Relaxed surfaces of Li4Ti2V3O10 (P-1)

Miller indices refer to the conventional cell with roughly a = 5.1 Å, b = 7.7 Å, c = 5.2 Å, alpha = 108.7°, beta = 80.6°, gamma = 109.1°. A slab's termination, or an adsorbate's site, needn't be the most stable one. Unless it was free, the lattice is the bulk crystal's, which may come from another functional.

A (121) slab with H added as an adsorbate (1 H, 32 Li, 80 O, 16 Ti and 24 V atoms, net moment 1 μB), relaxed in r2SCAN+U with the first 38 atoms held:
153
Lattice="6.5808 0 0 -0.1433 26.599 0 0 0 21.1952" pbc="T T F"
O 3.503 3.328 5.951
O 3.437 16.627 6.018
O 2.221 0.608 6.131
O 4.718 5.917 6.129
O 6.08 8.608 6.079
O 2.172 13.92 6.147
O 6 21.895 6.132
O 5.866 2.203 6.213
Li 1.287 2.345 6.184
O 0.518 4.773 6.176
V 6.52 6.654 6.16
Li 5.299 10.629 6.16
O 0.739 11.105 6.182
Li 1.224 15.631 6.231
O 0.457 18.07 6.231
O 4.651 19.214 6.199
V 6.451 19.93 6.22
Li 5.233 23.942 6.179
O 0.679 24.385 6.165
V 4.014 1.398 6.332
Li 2.588 5.073 6.265
O 1.859 7.424 6.295
Li 3.896 7.839 6.266
O 3.098 10.011 6.258
V 2.43 12.054 6.27
O 5.798 15.497 6.256
Li 2.534 18.367 6.325
O 1.797 20.723 6.344
Li 3.829 21.109 6.325
O 3.044 23.29 6.31
V 2.355 25.362 6.271
O 4.338 25.845 6.333
Ti 5.161 4.033 6.379
Ti 1.235 9.32 6.399
O 4.423 12.543 6.353
V 3.948 14.689 6.378
Ti 5.097 17.315 6.443
Ti 1.142 22.596 6.424
O 0.063 6.642 8.139
Li 1.976 0.706 8.204
V 5.884 1.956 8.239
O 5.264 3.971 8.223
V 0.643 4.602 8.241
Ti 4.616 12.539 8.198
Li 1.935 13.986 8.248
O 0 19.954 8.198
Ti 4.558 25.891 8.169
O 4.02 1.123 8.272
O 1.239 2.579 8.347
O 2.56 5.43 8.277
O 3.82 7.949 8.314
O 1.292 9.227 8.265
V 3.284 9.916 8.317
O 2.678 11.912 8.269
O 3.975 14.412 8.294
V 5.846 15.248 8.305
O 5.218 17.268 8.282
V 0.597 17.911 8.302
O 2.512 18.763 8.348
O 1.22 22.554 8.28
V 3.198 23.252 8.283
O 2.602 25.197 8.264
Li 4.641 6.006 8.359
Ti 1.9 7.167 8.388
Li 5.883 8.541 8.439
O 5.215 10.699 8.447
Li 0.621 11.329 8.372
O 6.437 13.231 8.438
O 1.206 15.897 8.393
Li 4.577 19.28 8.438
O 3.732 21.336 8.362
Li 5.788 21.849 8.434
O 5.112 24.014 8.4
Li 0.539 24.625 8.377
O 6.359 26.532 8.423
Ti 1.829 20.487 8.455
Ti 1.346 2.779 10.228
Li 5.179 3.983 10.24
Li 3.961 1.418 10.255
O 6.022 1.94 10.335
O 0.665 4.502 10.344
O 1.96 7.325 10.29
Li 2.589 11.93 10.309
O 4.582 12.552 10.344
Li 3.917 14.738 10.278
Ti 1.3 16.106 10.268
Li 5.136 17.303 10.307
O 1.939 20.696 10.342
O 3.252 23.348 10.281
Li 2.485 25.26 10.32
O 4.495 25.87 10.311
V 6.556 0.027 10.416
O 1.952 0.725 10.435
V 2.596 5.323 10.361
O 4.538 6.035 10.403
V 3.885 8.047 10.354
Li 1.238 9.23 10.445
O 3.338 10.019 10.36
V 6.488 13.352 10.403
O 5.973 15.275 10.394
O 0.621 17.832 10.397
V 2.534 18.68 10.444
O 5.735 22.163 10.431
O 0.428 24.687 10.446
O 3.183 3.301 10.497
O 5.807 8.854 10.486
O 0.515 11.404 10.49
O 1.908 14.046 10.454
O 3.127 16.64 10.549
O 4.497 19.316 10.468
V 3.871 21.328 10.456
Li 1.194 22.578 10.478
Ti 5.048 23.994 10.529
Ti 5.161 10.634 10.58
Ti 4.672 5.984 12.24
Ti 2.018 0.696 12.291
Li 1.721 6.983 12.296
Ti 2.005 14.031 12.302
Ti 4.614 19.271 12.309
O 0.12 0.01 12.399
Li 5.879 2.077 12.371
O 1.364 2.577 12.366
Li 0.502 4.623 12.382
O 3.949 7.755 12.383
O 0.094 13.31 12.429
Li 5.876 15.475 12.412
O 1.342 15.867 12.418
Li 0.586 18.209 12.419
V 5.745 21.899 12.37
O 5.272 24.043 12.374
V 0.669 24.525 12.44
V 3.31 3.349 12.471
O 5.105 4.052 12.478
O 2.714 5.22 12.45
V 5.865 8.566 12.533
O 1.243 9.442 12.544
O 5.425 10.739 12.45
V 0.727 11.405 12.461
Li 4.454 12.64 12.505
V 3.265 16.667 12.525
O 2.673 18.522 12.52
Li 1.883 20.941 12.506
O 3.897 21.087 12.49
Li 4.357 25.92 12.528
O 3.748 1.394 12.588
O 2.453 12.235 12.633
O 3.728 14.703 12.594
O 5.066 17.381 12.554
O 0.956 22.684 12.576
O 2.342 25.511 12.56
O 6.362 6.572 12.734
O 6.272 19.967 12.736
H 2.138 9.255 12.853

A (121) slab with H added as an adsorbate (1 H, 32 Li, 80 O, 16 Ti and 24 V atoms, net moment 1 μB), relaxed in r2SCAN+U with the first 38 atoms held:
153
Lattice="6.5808 0 0 -0.1433 26.599 0 0 0 21.1952" pbc="T T F"
O 3.503 3.328 5.951
O 3.437 16.627 6.018
O 2.221 0.608 6.131
O 4.718 5.917 6.129
O 6.08 8.608 6.079
O 2.172 13.92 6.147
O 6 21.895 6.132
O 5.866 2.203 6.213
Li 1.287 2.345 6.184
O 0.518 4.773 6.176
V 6.52 6.654 6.16
Li 5.299 10.629 6.16
O 0.739 11.105 6.182
Li 1.224 15.631 6.231
O 0.457 18.07 6.231
O 4.651 19.214 6.199
V 6.451 19.93 6.22
Li 5.233 23.942 6.179
O 0.679 24.385 6.165
V 4.014 1.398 6.332
Li 2.588 5.073 6.265
O 1.859 7.424 6.295
Li 3.896 7.839 6.266
O 3.098 10.011 6.258
V 2.43 12.054 6.27
O 5.798 15.497 6.256
Li 2.534 18.367 6.325
O 1.797 20.723 6.344
Li 3.829 21.109 6.325
O 3.044 23.29 6.31
V 2.355 25.362 6.271
O 4.338 25.845 6.333
Ti 5.161 4.033 6.379
Ti 1.235 9.32 6.399
O 4.423 12.543 6.353
V 3.948 14.689 6.378
Ti 5.097 17.315 6.443
Ti 1.142 22.596 6.424
O 0.061 6.653 8.138
Li 1.984 0.726 8.228
V 5.882 1.974 8.239
O 5.264 3.99 8.224
V 0.646 4.614 8.247
Ti 4.615 12.55 8.188
Li 1.916 13.963 8.232
O -0.001 19.945 8.202
Ti 4.58 25.898 8.178
O 4.026 1.125 8.285
O 2.56 5.445 8.293
Li 4.625 5.992 8.344
O 3.823 7.962 8.284
O 1.286 9.241 8.257
V 3.276 9.92 8.301
O 2.676 11.915 8.264
O 3.965 14.407 8.303
V 5.831 15.239 8.294
O 5.213 17.264 8.284
V 0.593 17.897 8.298
O 2.509 18.751 8.327
O 1.221 22.536 8.282
V 3.193 23.272 8.286
O 2.599 25.191 8.274
O 1.239 2.6 8.353
Ti 1.893 7.178 8.389
Li 5.875 8.527 8.398
O 5.207 10.696 8.435
Li 0.621 11.319 8.366
O 1.193 15.873 8.391
Li 4.588 19.281 8.435
Ti 1.821 20.475 8.443
O 3.726 21.332 8.408
Li 5.787 21.892 8.446
O 5.106 24.01 8.388
Li 0.536 24.659 8.384
O 6.352 26.552 8.435
O 6.43 13.221 8.453
Ti 1.338 2.811 10.239
Li 5.181 4.001 10.235
Li 3.979 1.464 10.272
O 6.042 1.971 10.331
O 0.67 4.548 10.344
O 1.968 7.389 10.287
V 3.893 8.071 10.311
O 3.322 10.031 10.33
Li 2.573 11.924 10.317
O 4.579 12.54 10.349
Li 3.9 14.673 10.288
Ti 1.286 16.048 10.266
Li 5.12 17.236 10.293
O 1.967 20.64 10.341
O 3.262 23.307 10.286
Li 2.518 25.273 10.347
O 4.507 25.846 10.336
V 2.583 5.392 10.381
O 4.539 6.064 10.389
Li 1.229 9.249 10.433
V 6.493 13.298 10.431
O 5.966 15.225 10.391
O 0.62 17.781 10.395
V 2.547 18.605 10.414
O 5.709 22.122 10.438
O 0.427 24.654 10.426
V 0 0.016 10.464
O 1.967 0.756 10.453
O 3.18 3.367 10.502
O 5.803 8.841 10.461
Ti 5.14 10.64 10.527
O 0.514 11.368 10.463
O 1.894 14.006 10.468
O 3.122 16.58 10.547
O 4.499 19.284 10.467
V 3.874 21.302 10.481
Li 1.205 22.624 10.468
Ti 5.073 23.988 10.573
Ti 4.643 5.987 12.22
Ti 2.053 0.746 12.313
O 4.023 7.851 12.341
Ti 1.96 13.955 12.323
Ti 4.619 19.224 12.301
Li 5.918 2.12 12.38
O 1.407 2.664 12.378
Li 0.599 4.832 12.367
Li 2.016 7.577 12.415
O 5.387 10.662 12.408
V 0.773 11.195 12.445
O 0.073 13.263 12.432
Li 5.815 15.318 12.417
O 1.309 15.845 12.416
Li 0.466 17.879 12.423
Li 1.658 20.273 12.368
V 5.749 21.859 12.437
O 5.237 23.966 12.398
V 0.599 24.755 12.426
O 0.126 0.142 12.475
V 3.313 3.392 12.474
O 5.13 4.14 12.484
O 2.753 5.309 12.467
V 5.881 8.583 12.456
Li 4.447 12.557 12.531
V 3.238 16.607 12.522
O 5.046 17.329 12.545
O 2.65 18.489 12.501
O 3.855 21.032 12.46
Li 4.356 25.981 12.544
O 3.792 1.484 12.568
O 1.072 9.348 12.568
O 2.442 12.18 12.589
O 3.691 14.667 12.625
O 1.082 22.726 12.589
O 2.423 25.623 12.637
O 6.32 6.728 12.72
O 6.291 19.877 12.745
H 1.995 22.526 12.83

A (121) slab (32 Li, 80 O, 16 Ti and 24 V atoms), relaxed in r2SCAN+U with the first 38 atoms held:
152
Lattice="6.5808 0 0 -0.1433 26.599 0 0 0 21.1952" pbc="T T F"
O 3.503 3.328 5.951
O 3.437 16.627 6.018
O 2.221 0.608 6.131
O 4.718 5.917 6.129
O 6.08 8.608 6.079
O 2.172 13.92 6.147
O 6 21.895 6.132
O 5.866 2.203 6.213
Li 1.287 2.345 6.184
O 0.518 4.773 6.176
V 6.52 6.654 6.16
Li 5.299 10.629 6.16
O 0.739 11.105 6.182
Li 1.224 15.631 6.231
O 0.457 18.07 6.231
O 4.651 19.214 6.199
V 6.451 19.93 6.22
Li 5.233 23.942 6.179
O 0.679 24.385 6.165
V 4.014 1.398 6.332
Li 2.588 5.073 6.265
O 1.859 7.424 6.295
Li 3.896 7.839 6.266
O 3.098 10.011 6.258
V 2.43 12.054 6.27
O 5.798 15.497 6.256
Li 2.534 18.367 6.325
O 1.797 20.723 6.344
Li 3.829 21.109 6.325
O 3.044 23.29 6.31
V 2.355 25.362 6.271
O 4.338 25.845 6.333
Ti 5.161 4.033 6.379
Ti 1.235 9.32 6.399
O 4.423 12.543 6.353
V 3.948 14.689 6.378
Ti 5.097 17.315 6.443
Ti 1.142 22.596 6.424
O 0.062 6.647 8.138
Li 1.982 0.716 8.218
V 5.888 1.963 8.245
O 5.265 3.978 8.223
V 0.646 4.611 8.25
Ti 4.623 12.555 8.189
O 0 19.952 8.2
Ti 4.562 25.892 8.171
O 4.024 1.127 8.273
O 2.558 5.442 8.299
Li 4.627 5.998 8.347
O 3.819 7.958 8.278
O 1.289 9.232 8.258
V 3.279 9.917 8.301
O 2.681 11.903 8.264
Li 1.925 13.982 8.253
O 3.967 14.406 8.306
V 5.833 15.243 8.299
O 5.213 17.266 8.284
V 0.594 17.904 8.305
O 2.51 18.756 8.35
O 1.222 22.552 8.28
V 3.2 23.251 8.283
O 2.606 25.197 8.266
O 1.242 2.592 8.362
Ti 1.895 7.178 8.392
Li 5.877 8.541 8.402
O 5.206 10.69 8.431
Li 0.625 11.328 8.374
O 1.19 15.882 8.408
Li 4.576 19.268 8.444
O 3.732 21.335 8.367
Li 5.788 21.843 8.434
O 5.115 24.017 8.4
Li 0.543 24.627 8.381
O 6.36 26.54 8.429
O 6.433 13.221 8.457
Ti 1.828 20.478 8.454
Ti 1.345 2.803 10.244
Li 5.178 4.003 10.24
Li 3.967 1.433 10.264
O 6.028 1.957 10.345
O 1.968 7.371 10.288
V 3.896 8.056 10.311
O 3.325 10.022 10.321
Li 2.582 11.929 10.323
O 4.585 12.532 10.349
Li 3.91 14.708 10.302
Ti 1.287 16.074 10.289
Li 5.124 17.282 10.31
O 1.943 20.683 10.341
O 3.259 23.342 10.281
Li 2.493 25.256 10.324
O 4.502 25.87 10.313
V 6.56 0.036 10.422
O 1.957 0.739 10.434
O 0.666 4.532 10.355
V 2.581 5.37 10.39
O 4.534 6.034 10.399
Li 1.226 9.256 10.429
V 6.494 13.306 10.439
O 5.969 15.229 10.398
O 0.614 17.802 10.406
O 5.731 22.157 10.428
O 0.431 24.692 10.445
O 3.179 3.336 10.512
O 5.8 8.83 10.461
Ti 5.142 10.642 10.534
O 0.512 11.359 10.459
O 1.897 14.008 10.46
V 2.528 18.655 10.45
O 4.489 19.297 10.473
V 3.873 21.315 10.461
Li 1.191 22.563 10.477
Ti 5.055 23.991 10.531
O 3.116 16.609 10.555
Ti 4.63 5.969 12.232
Ti 2.029 0.692 12.289
Ti 1.979 13.954 12.313
Ti 4.6 19.24 12.314
O 0.137 0.011 12.401
Li 5.932 2.16 12.379
O 1.388 2.582 12.373
Li 0.614 4.902 12.368
Li 2.038 7.638 12.419
O 4.016 7.825 12.351
O 5.388 10.642 12.407
V 0.785 11.203 12.439
O 0.087 13.228 12.429
Li 5.869 15.453 12.421
O 1.325 15.822 12.415
Li 0.584 18.197 12.424
V 5.739 21.882 12.375
O 5.282 24.041 12.374
V 0.681 24.513 12.436
V 3.309 3.349 12.483
O 5.115 4.099 12.491
O 2.736 5.251 12.474
V 5.883 8.578 12.453
Li 4.472 12.601 12.53
V 3.244 16.62 12.532
O 2.66 18.488 12.523
Li 1.885 20.932 12.503
O 3.887 21.064 12.485
O 2.356 25.51 12.548
Li 4.38 25.926 12.524
O 3.76 1.409 12.584
O 1.068 9.334 12.565
O 2.457 12.164 12.571
O 3.702 14.66 12.61
O 5.047 17.349 12.555
O 0.963 22.676 12.567
O 6.304 6.699 12.721
O 6.255 19.945 12.741
